Relaxed point defects in Sc3InO2 (Pmmn)

Each is one defect in a periodic cell, named by the atoms that it adds and removes. Nearby atoms may have rearranged, and its site needn't be the most stable one. Unless it was free, the lattice is the bulk crystal's, which may come from another functional.

One O vacancy (In12O23Sc36), relaxed in r2SCAN:
71
Lattice="0 0 11.5705 10.5245 0 -5.7852 0 10.6298 5.7852" pbc="T T T"
In 9.648 2.658 -2.229
Sc 4.365 0.198 -1.291
Sc 7.888 0.235 -1.305
Sc 7.895 5.077 -1.308
O 9.638 5.995 -0.707
O 4.418 0.668 0.718
O 7.897 0.676 0.716
O 4.384 4.628 0.704
O 7.893 4.627 0.717
Sc 0.877 2.592 1.047
Sc 4.412 2.646 1.083
Sc 7.895 2.653 1.115
Sc 6.138 5.548 1.316
Sc 9.654 5.536 1.315
Sc 9.632 10.446 1.339
In 4.343 7.962 2.204
In 7.92 7.973 2.188
In 2.63 2.658 3.556
In 6.151 2.653 3.619
In 9.642 2.655 3.608
Sc 0.877 0.229 4.419
Sc 4.391 0.235 4.481
Sc 7.914 0.198 4.494
Sc 0.877 5.099 4.467
Sc 4.384 5.077 4.477
Sc 7.893 5.107 4.475
Sc 2.608 7.984 4.75
Sc 6.135 7.972 4.662
Sc 9.659 7.969 4.703
O 2.64 5.995 5.078
O 6.13 6.003 5.083
O 9.661 5.989 5.091
O 6.147 9.938 5.077
O 2.563 9.976 5.136
O 9.647 9.954 5.058
O 0.877 0.683 6.47
O 4.382 0.676 6.501
O 7.86 0.668 6.503
O 0.877 4.623 6.482
O 4.386 4.627 6.503
O 7.895 4.628 6.49
Sc 0.877 2.649 6.878
Sc 7.866 2.646 6.868
Sc 4.384 2.653 6.901
Sc 2.624 5.536 7.1
Sc 6.14 5.548 7.101
Sc 9.659 5.505 7.106
Sc 2.647 10.446 7.125
Sc 6.154 10.368 7.104
Sc 9.661 10.399 7.088
In 0.877 7.981 7.965
In 4.358 7.973 7.973
In 7.935 7.962 7.989
In 2.637 2.655 9.393
In 6.127 2.653 9.404
Sc 0.877 0.276 10.224
Sc 0.877 5.079 10.251
Sc 4.386 5.107 10.26
Sc 6.144 7.972 10.448
Sc 2.62 7.969 10.488
Sc 9.671 7.984 10.535
O 2.631 9.954 10.843
O 2.617 5.989 10.876
O 6.149 6.003 10.868
O 6.132 9.938 10.862
O 9.715 9.976 10.921
O 0.877 4.557 12.266
Sc 2.62 5.505 12.891
Sc 2.618 10.399 12.873
Sc 6.125 10.368 12.889
In 0.877 7.948 13.78
